Relaxed surfaces of Zn2CdAs2 (I41/acd)

Miller indices refer to the conventional cell with roughly a = 12.1 Å, c = 24.2 Å. A slab's termination, or an adsorbate's site, needn't be the most stable one. Unless it was free, the lattice is the bulk crystal's, which may come from another functional.

A (112) slab (64 As, 32 Cd and 64 Zn atoms), relaxed in r2SCAN with the first 72 atoms held:
160
Lattice="14.9107 0 0 0 16.9505 0 0 0 27.0466" pbc="T T F"
Zn 12.852 4.233 10.922
Zn 5.396 12.717 10.922
Cd 8.683 6.684 11.021
Cd 1.228 10.266 11.021
Cd 4.774 4.349 11.158
Zn 1.368 6.263 11.236
Zn 8.823 10.687 11.236
Cd 12.229 12.601 11.158
Zn 5.146 8.471 11.284
Zn 12.601 8.479 11.284
As 9.954 4.027 11.556
As 2.499 12.924 11.556
As 2.741 8.264 11.724
As 10.196 8.686 11.724
As 13.704 2.114 11.784
As 6.254 6.351 11.776
As 13.709 10.599 11.776
As 6.248 14.837 11.784
As 6.369 2.119 11.861
As 2.282 4.068 11.87
As 13.824 6.356 11.861
As 6.369 10.594 11.861
As 9.738 12.883 11.87
As 13.824 14.832 11.861
As 2.525 0.17 12.037
As 9.98 16.781 12.037
Zn 10.896 2.026 12.668
Zn 7.79 4.028 12.731
Cd 11.147 6.029 12.723
Cd 3.692 10.922 12.723
Zn 0.335 12.922 12.731
Zn 3.441 14.925 12.668
Zn 4.064 1.899 12.85
Zn 11.52 15.052 12.85
Zn 7.685 0.209 12.884
Zn 0.229 16.741 12.884
Zn 6.029 6.576 14.197
Zn 2.409 8.266 14.163
Zn 9.864 8.685 14.163
Zn 13.484 10.374 14.197
Cd 13.857 2.446 14.323
Zn 2.303 4.447 14.316
Zn 9.758 12.504 14.316
Cd 6.401 14.504 14.323
Zn 14.108 6.449 14.378
Zn 6.652 10.501 14.378
As 7.569 8.305 15.009
As 0.113 8.645 15.009
As 11.18 2.119 15.185
As 7.811 4.408 15.177
As 3.724 6.356 15.185
As 11.18 10.594 15.185
As 0.356 12.543 15.177
As 3.724 14.832 15.185
As 7.352 0.211 15.323
As 3.839 2.124 15.271
As 11.3 6.361 15.262
As 3.845 10.589 15.262
As 11.295 14.827 15.271
As 14.808 16.74 15.323
As 0.139 4.449 15.49
As 7.595 12.502 15.49
Zn 4.947 0.004 15.762
Zn 8.726 2.212 15.811
Zn 1.27 14.739 15.811
Zn 12.403 16.946 15.762
Cd 5.32 4.126 15.889
Cd 12.775 12.825 15.889
Cd 1.41 1.791 16.026
Cd 8.866 15.159 16.026
Zn 12.152 4.242 16.125
Zn 4.697 12.709 16.125
As 1.153 6.34 7.744
Cd 11.338 6.355 7.685
Cd 3.883 10.596 7.685
As 8.609 10.61 7.744
Zn 14.802 0.051 7.838
Zn 7.346 16.9 7.838
As 4.931 0.014 7.881
Zn 3.679 2.084 7.884
As 8.67 2.175 7.886
As 1.215 14.776 7.886
Zn 11.134 14.867 7.884
As 12.386 16.936 7.881
Zn 11.261 2.133 8.014
Zn 14.871 4.148 8.042
Zn 7.415 12.802 8.042
Zn 3.805 14.818 8.014
Zn 6.197 6.277 8.072
Zn 13.652 10.674 8.072
As 1.246 2.066 8.24
As 5.182 4.022 8.206
As 8.66 6.432 8.219
As 1.205 10.518 8.219
As 12.637 12.929 8.206
As 8.701 14.884 8.24
As 12.49 4.147 8.442
As 5.035 12.803 8.442
As 4.729 8.187 8.484
As 12.185 8.763 8.484
Zn 2.267 8.289 8.9
Zn 9.722 8.661 8.9
Cd 2.874 4.946 9.046
Cd 10.329 12.004 9.046
Zn 9.288 4.264 9.212
Cd 14.068 7.098 9.187
Cd 6.612 9.853 9.187
Zn 1.833 12.687 9.212
Zn 6.751 2.644 9.485
Zn 14.207 14.306 9.485
Cd 9.573 0.424 9.608
Cd 2.118 16.526 9.608
Cd 12.613 0.075 10.547
Cd 5.157 16.876 10.547
Zn 1.034 2.299 10.746
Zn 8.489 14.652 10.746
Zn 9.059 6.177 16.301
Zn 1.604 10.774 16.301
Cd 12.391 8.401 16.5
Cd 4.936 8.55 16.5
Cd 0.52 8.051 17.438
Cd 7.976 8.9 17.438
Zn 3.342 5.831 17.561
Zn 10.797 11.119 17.561
Zn 0.805 4.212 17.835
Zn 8.26 12.739 17.835
Cd 10.936 1.377 17.859
Cd 3.481 15.573 17.859
Cd 7.219 3.529 18.001
Cd 14.675 13.422 18.001
Zn 7.827 0.186 18.146
Zn 0.371 16.765 18.146
As 5.364 0.288 18.563
As 12.514 4.328 18.605
As 5.058 12.622 18.605
As 12.819 16.662 18.563
As 1.433 2.043 18.827
As 4.912 4.453 18.84
As 8.847 6.409 18.806
As 1.392 10.541 18.806
As 12.367 12.497 18.84
As 8.888 14.907 18.827
Zn 3.896 2.198 18.974
Zn 10.133 4.327 19.005
Zn 13.743 6.343 19.033
Zn 6.288 10.608 19.033
Zn 2.678 12.623 19.005
Zn 11.352 14.752 18.974
As 1.423 6.3 19.16
Zn 6.415 6.391 19.162
Zn 10.202 8.425 19.209
Zn 2.747 8.526 19.209
As 5.162 8.461 19.166
As 12.618 8.489 19.166
Zn 13.87 10.559 19.162
As 8.879 10.65 19.16
As 8.94 2.135 19.303
As 1.485 14.816 19.303
Cd 13.666 2.121 19.362
Cd 6.211 14.83 19.362

A (112) slab (64 As, 32 Cd and 64 Zn atoms), relaxed in r2SCAN with the first 72 atoms held:
160
Lattice="14.9107 0 0 0 16.9505 0 0 0 27.1627" pbc="T T F"
Cd 13.857 2.446 10.895
Zn 2.303 4.447 10.888
Zn 14.108 6.449 10.95
Zn 6.652 10.501 10.95
Zn 9.758 12.504 10.888
Cd 6.401 14.504 10.895
As 7.569 8.305 11.581
As 0.113 8.645 11.581
As 7.811 4.408 11.748
As 0.356 12.543 11.748
As 3.839 2.124 11.842
As 11.18 2.119 11.757
As 3.724 6.356 11.757
As 11.3 6.361 11.834
As 3.845 10.589 11.834
As 11.18 10.594 11.757
As 3.724 14.832 11.757
As 11.295 14.827 11.842
As 7.352 0.211 11.894
As 14.808 16.74 11.894
As 0.139 4.449 12.062
As 7.595 12.502 12.062
Zn 4.947 0.004 12.334
Zn 12.403 16.946 12.334
Zn 8.726 2.212 12.382
Zn 1.27 14.739 12.382
Cd 5.32 4.126 12.461
Cd 12.775 12.825 12.461
Cd 1.41 1.791 12.597
Cd 8.866 15.159 12.597
Zn 12.152 4.242 12.696
Zn 4.697 12.709 12.696
Zn 9.116 6.136 12.901
Zn 1.661 10.814 12.901
Cd 12.403 8.363 13
Cd 4.947 8.587 13
Cd 0.329 8.363 14.163
Cd 7.784 8.587 14.163
Zn 3.615 6.136 14.262
Zn 11.071 10.814 14.262
Zn 0.579 4.242 14.467
Zn 8.034 12.709 14.467
Cd 11.321 1.791 14.565
Cd 3.866 15.159 14.565
Cd 7.412 4.126 14.702
Cd 14.867 12.825 14.702
Zn 7.784 0.004 14.829
Zn 4.006 2.212 14.781
Zn 11.461 14.739 14.781
Zn 0.329 16.946 14.829
As 12.592 4.449 15.101
As 5.137 12.502 15.101
As 5.379 0.211 15.268
As 8.892 2.124 15.32
As 1.431 6.361 15.329
As 8.886 10.589 15.329
As 1.436 14.827 15.32
As 12.834 16.74 15.268
As 1.552 2.119 15.406
As 4.92 4.408 15.414
As 9.007 6.356 15.406
As 1.552 10.594 15.406
As 12.376 12.543 15.414
As 9.007 14.832 15.406
As 5.163 8.305 15.582
As 12.618 8.645 15.582
Zn 13.534 6.449 16.213
Zn 6.079 10.501 16.213
Cd 13.785 2.446 16.268
Zn 10.428 4.447 16.275
Zn 2.973 12.504 16.275
Cd 6.33 14.504 16.268
Cd 12.532 0.103 7.459
Cd 5.077 16.847 7.459
As 10.055 4.001 7.866
Cd 8.601 6.531 7.862
Cd 1.146 10.42 7.862
As 2.599 12.95 7.866
Zn 12.678 4.294 8.017
Zn 5.223 12.657 8.017
Zn 1.215 2.163 8.138
Cd 4.809 4.208 8.068
Zn 1.254 6.35 8.143
Zn 5.072 8.491 8.111
Zn 12.527 8.459 8.111
Zn 8.71 10.601 8.143
Cd 12.265 12.743 8.068
Zn 8.67 14.787 8.138
As 13.754 2.2 8.209
As 6.127 6.357 8.22
As 2.653 8.349 8.197
As 10.109 8.602 8.197
As 13.582 10.593 8.22
As 6.299 14.75 8.209
As 6.387 2.067 8.321
As 13.843 14.883 8.321
As 2.571 0.14 8.354
As 10.026 16.811 8.354
As 2.312 4.222 8.452
As 13.757 6.409 8.456
As 6.302 10.541 8.456
As 9.767 12.729 8.452
Zn 7.97 3.828 9.32
Zn 0.514 13.122 9.32
Zn 10.568 2.099 9.352
Cd 10.982 5.983 9.376
Cd 3.526 10.968 9.376
Zn 3.113 14.852 9.352
Zn 7.858 0.48 9.519
Zn 4.196 1.64 9.541
Zn 11.651 15.311 9.541
Zn 0.402 16.471 9.519
Zn 6.011 6.617 10.651
Zn 2.376 8.197 10.657
Zn 9.832 8.753 10.657
Zn 13.467 10.334 10.651
Zn 6.72 6.617 16.512
Zn 10.355 8.197 16.505
Zn 2.9 8.753 16.505
Zn 14.175 10.334 16.512
Zn 4.874 0.48 17.644
Zn 8.536 1.64 17.622
Zn 1.08 15.311 17.622
Zn 12.329 16.471 17.644
Zn 2.163 2.099 17.81
Zn 4.762 3.828 17.842
Cd 1.75 5.983 17.787
Cd 9.205 10.968 17.787
Zn 12.217 13.122 17.842
Zn 9.618 14.852 17.81
As 10.419 4.222 18.711
As 13.885 6.409 18.707
As 6.429 10.541 18.707
As 2.964 12.729 18.711
As 10.16 0.14 18.809
As 6.344 2.067 18.841
As 13.799 14.883 18.841
As 2.705 16.811 18.809
As 6.604 6.357 18.943
As 14.06 10.593 18.943
Zn 11.517 2.163 19.025
As 13.888 2.2 18.954
Zn 11.477 6.35 19.019
As 10.078 8.349 18.965
As 2.623 8.602 18.965
Zn 4.022 10.601 19.019
Zn 4.061 14.787 19.025
As 6.433 14.75 18.954
Cd 7.922 4.208 19.095
Zn 0.053 4.294 19.146
Zn 0.204 8.459 19.051
Zn 7.66 8.491 19.051
Cd 0.466 12.743 19.095
Zn 7.508 12.657 19.146
As 2.677 4.001 19.296
Cd 4.13 6.531 19.301
Cd 11.586 10.42 19.301
As 10.132 12.95 19.296
Cd 0.199 0.103 19.703
Cd 7.655 16.847 19.703

A (110) slab (64 As, 32 Cd and 64 Zn atoms), relaxed in r2SCAN with the first 80 atoms held:
160
Lattice="14.9107 0 0 -5.276 13.9461 0 0 0 29.7503" pbc="T T F"
Zn -0.229 2.847 11.429
As 0.103 5.286 11.428
As 2.076 8.66 11.428
Zn 2.409 11.099 11.429
Cd 9.765 0.582 11.527
As 4.931 2.001 11.469
As -2.751 11.946 11.469
Cd 7.325 13.364 11.527
Zn 2.508 5.726 11.634
Zn 9.963 5.726 11.643
Zn -0.329 8.22 11.634
Zn 7.127 8.22 11.643
Cd 2.309 0.582 11.75
As 12.386 2.001 11.809
Zn 7.226 2.847 11.848
As 7.558 5.286 11.85
As 9.532 8.66 11.85
Zn 9.864 11.099 11.848
As 4.704 11.946 11.809
Cd -0.13 13.364 11.75
Cd -1.41 5.989 13.43
Cd 3.59 7.957 13.43
Zn 10.846 2.813 13.537
Zn 6.244 11.133 13.537
Zn 4.014 2.632 13.664
Zn -1.835 11.314 13.664
As 1.207 1.747 13.752
As 8.542 1.825 13.757
As 3.731 5.148 13.757
As 11.071 5.234 13.762
As 6.019 8.712 13.762
As -1.552 8.798 13.757
As 8.548 12.121 13.757
As 0.972 12.199 13.752
Zn 6.185 5.774 13.85
Zn 10.905 8.172 13.85
Zn 13.933 0.68 13.977
Zn 3.157 13.266 13.977
Cd 1.054 4.287 14.085
Cd 1.125 9.66 14.085
As 4.957 1.52 15.665
As 12.628 1.833 15.706
Zn 7.12 2.694 15.667
Zn 9.97 11.252 15.667
As 4.462 12.113 15.706
As -2.777 12.426 15.665
Cd 9.591 5.852 15.764
Cd 7.499 8.094 15.764
Zn 2.059 0.885 15.872
Zn 2.758 6.088 15.88
Zn -0.579 7.858 15.88
Zn 0.12 13.061 15.872
Cd 10.137 1.121 15.988
As 7.1 5.14 16.046
As 9.99 8.806 16.046
Cd 6.953 12.825 15.988
Zn 12.608 4.279 16.086
As -0.139 5.453 16.087
As 2.319 8.493 16.087
Zn 4.482 9.667 16.086
Cd 3.763 2.686 17.667
Cd -1.584 11.26 17.667
Zn 5.795 6.293 17.775
Zn 11.295 7.653 17.775
Zn 13.543 1.199 17.902
Zn 3.547 12.747 17.902
As 8.657 1.739 17.99
As 1.086 1.825 17.995
As 11.186 5.148 17.995
As 3.61 5.226 18
As -1.431 8.72 18
As 5.904 8.798 17.995
As 1.093 12.121 17.995
As 8.433 12.207 17.99
Zn 0.803 4.341 18.088
Zn 1.376 9.605 18.088
Zn 8.882 4.16 18.215
Zn 8.208 9.786 18.215
Cd 6.228 0.984 18.323
Cd -4.048 12.962 18.323
As 5.234 1.668 7.042
As -0.5 5.26 7.033
As 2.68 8.686 7.033
As -3.055 12.278 7.042
As 7.366 5.456 7.153
As 9.724 8.49 7.153
As 12.187 1.673 7.344
As 4.903 12.273 7.344
Cd 2.775 1.189 7.548
Cd -0.596 12.757 7.548
Cd 1.898 5.685 7.731
Cd 0.281 8.261 7.731
Zn 9.802 6.154 7.794
Zn 7.288 7.792 7.794
Zn -0.699 2.985 7.862
Zn 5.486 3.939 7.868
Zn -3.306 10.007 7.868
Zn 2.878 10.961 7.862
Zn 9.958 0.62 8.046
Zn 7.132 13.326 8.046
Zn 6.254 0.702 9.092
Zn -4.075 13.244 9.092
Cd 8.567 4.139 9.196
Cd 8.523 9.807 9.196
Zn -1.224 5.68 9.306
Zn 3.403 8.266 9.306
As 3.727 5.213 9.44
As -1.547 8.733 9.44
As 1.048 1.843 9.458
Zn 11.726 2.607 9.522
Zn 5.364 11.339 9.522
As 1.131 12.103 9.458
As 8.414 1.637 9.581
As 11.189 5.094 9.563
As 5.901 8.852 9.563
As 8.676 12.31 9.581
Cd 6.177 6.063 9.788
Cd 10.913 7.883 9.788
Zn 3.251 2.909 9.952
Zn -1.072 11.037 9.952
As 12.128 1.671 19.875
As 4.962 12.275 19.875
As 7.306 5.064 19.984
As 9.784 8.882 19.984
Zn 9.663 0.958 20.071
Zn 12.356 4.221 20.078
Cd 2.643 6.351 20.15
Cd -0.464 7.595 20.15
Zn 4.734 9.725 20.078
Zn 7.428 12.988 20.071
Zn 2.317 1.432 20.202
As -0.157 4.976 20.249
As 2.336 8.97 20.249
Zn -0.138 12.514 20.202
Cd 9.963 6.285 20.318
Cd 7.127 7.661 20.318
As 4.779 1.724 20.359
As -2.6 12.222 20.359
Zn 5.178 4.085 20.799
Zn -2.999 9.861 20.799
Cd 14.051 1.879 21.587
Zn 8.709 3.987 21.649
Zn 8.381 9.959 21.649
Cd 3.039 12.067 21.587
Zn 1.565 4.096 21.728
Zn 0.614 9.85 21.728
Zn 6.386 0.573 21.801
Zn -4.207 13.373 21.801
As 8.574 1.657 22.201
As 8.516 12.289 22.201
As 11.114 4.794 22.276
Zn -2.333 6.654 22.318
Zn 4.513 7.292 22.318
As 5.976 9.152 22.276
As 3.717 5.096 22.44
As -1.537 8.85 22.44
As 1.472 1.746 22.54
Cd 11.155 2.068 22.502
Cd 5.935 11.878 22.502
As 0.707 12.2 22.54

A (103) slab (64 As, 32 Cd and 64 Zn atoms), relaxed in r2SCAN with the first 88 atoms held:
160
Lattice="11.9858 0 0 -5.9929 21.7654 0 0 0 29.732" pbc="T T F"
Zn -1.651 9.825 11.438
As 2.996 11.784 11.37
Zn -1.34 20.713 11.435
As 0 0.976 11.492
As 5.993 0.988 11.484
Zn 1.34 3.017 11.541
Zn 1.651 13.905 11.538
As -2.996 11.946 11.607
Zn 7.573 3.415 12.016
Cd 4.805 13.861 12.026
Cd 4.342 2.848 12.115
As 6.022 5.325 12.059
Zn -1.712 14.053 12.183
As -3.266 15.962 12.227
As 2.727 16.01 12.195
As -0.029 4.88 12.363
Zn 1.58 18.193 12.409
Zn 7.705 7.066 12.575
Cd 1.187 7.142 12.811
Zn 4.342 7.612 12.948
Cd -1.651 17.894 12.9
Zn -4.653 18.49 12.952
As 2.996 20.192 13.059
As 0.007 9.39 13.177
As 6 9.39 13.177
As -2.996 20.353 13.295
Zn 7.333 0.29 13.402
Zn 4.342 11.168 13.406
Cd 10.335 0.886 13.454
Cd 1.187 11.638 13.543
Zn 7.705 11.714 13.779
Zn 1.58 0.586 13.946
As -0.029 13.899 13.991
As 8.72 2.818 14.127
As 2.727 2.77 14.16
Zn 10.274 4.727 14.172
Cd 4.342 15.932 14.239
Cd 4.805 4.919 14.328
As 6.022 13.454 14.295
Zn 7.573 15.365 14.338
As 8.989 6.834 14.748
Zn 1.651 4.875 14.816
Zn 1.34 15.762 14.813
Zn -1.651 8.954 14.916
As 0 17.803 14.862
As 5.993 17.791 14.87
Zn 4.653 19.832 14.919
As 2.996 6.995 14.984
As 5.964 0.375 15.437
Cd 7.18 8.911 15.404
Zn -1.58 20.23 15.394
Cd 1.651 19.663 15.493
Zn 1.712 9.103 15.56
As 3.266 11.011 15.605
As -2.727 11.059 15.572
As -5.964 21.696 15.741
Zn -1.58 13.243 15.786
Zn 4.281 2.115 15.953
Cd 10.798 2.191 16.189
Zn 7.644 2.662 16.326
Cd 1.651 12.943 16.278
Zn 4.653 13.539 16.33
As -2.996 15.241 16.437
As -0.007 4.439 16.555
As 5.986 4.439 16.555
As 2.996 15.403 16.673
Zn 7.644 6.217 16.784
Zn -1.34 17.105 16.78
Cd -4.342 17.701 16.832
Cd -1.187 6.688 16.921
Zn 4.281 6.763 17.157
Zn 4.412 17.402 17.323
As 0.029 8.949 17.369
As -2.727 19.633 17.505
As 3.266 19.585 17.537
Zn -4.281 21.542 17.549
Cd 7.644 10.982 17.617
As 5.964 8.504 17.673
Zn 4.412 10.414 17.716
Cd 1.187 21.734 17.706
As 2.996 1.884 18.125
Zn -1.34 10.812 18.191
As 5.993 12.841 18.248
As 0 12.853 18.24
Zn 4.342 21.69 18.194
Zn 1.651 4.004 18.294
Zn 7.333 14.882 18.297
As 8.989 2.045 18.362
As 2.928 12.851 7.124
As 5.73 6.055 7.824
Cd 4.46 14.882 8.002
Zn 1.376 11.417 8.103
As 2.759 16.879 8.059
Zn 1.667 14.667 8.361
As 6.094 10.265 8.588
As 3.536 20.954 8.634
Zn 7.333 4.615 8.812
Cd 7.658 7.576 8.753
As -0.069 9.724 8.841
Zn 4.119 11.763 9.045
Zn 2.049 18.987 9.056
Zn 4.916 8.113 9.218
Cd -1.235 11.911 9.507
Cd 7.484 0.34 9.604
As 2.995 3.323 9.69
As 6.185 14.249 9.727
Zn 10.188 1.298 9.894
Zn 4.815 4.995 9.924
Zn 7.248 12.14 9.864
As -0.159 14.204 9.869
As 8.993 3.458 9.986
Cd -0.894 16.571 10.234
Zn 3.875 16.954 10.242
Cd 2.062 5.642 10.29
As 0.037 18.909 10.526
Zn 7.047 16.243 10.574
As 9.291 7.699 10.743
Zn 1.515 9.812 10.705
As 3.105 7.955 10.798
As 6.008 18.393 10.795
Zn 10.149 5.405 10.857
Cd 7.189 9.62 10.949
Zn 4.156 20.081 10.858
Cd -4.643 20.627 10.974
Cd 4.797 4.209 18.783
Cd -1.35 14.967 18.758
As 8.88 5.874 18.934
Zn 1.837 8.425 18.875
Zn 1.837 15.514 18.874
As -0.015 17.201 18.937
Zn 10.471 4.017 19.027
As 2.694 6.13 18.989
As 5.956 16.685 19.206
Zn -1.054 19.352 19.158
Cd -2.062 8.187 19.442
Zn 2.118 18.641 19.49
Cd -5.098 19.023 19.498
As 2.992 10.371 19.746
Zn 7.171 8.834 19.808
Zn 1.798 12.532 19.838
Zn 4.738 1.689 19.868
As -5.834 21.391 19.863
As 8.991 10.506 20.042
As -0.192 21.345 20.005
Cd 4.502 13.489 20.128
Cd 1.235 1.918 20.225
Zn 7.07 5.716 20.514
Zn 7.867 2.067 20.687
Zn 3.944 16.607 20.676
As 0.069 4.105 20.891
Zn 4.653 9.214 20.92
Cd 4.328 6.253 20.979
As 5.892 3.564 21.144
As 2.457 14.641 21.098
Zn 4.325 20.928 21.371
Zn 10.61 2.412 21.629
As 3.234 18.715 21.673
Cd 1.533 20.713 21.73
As 6.255 7.774 21.908
As 9.058 0.978 22.608
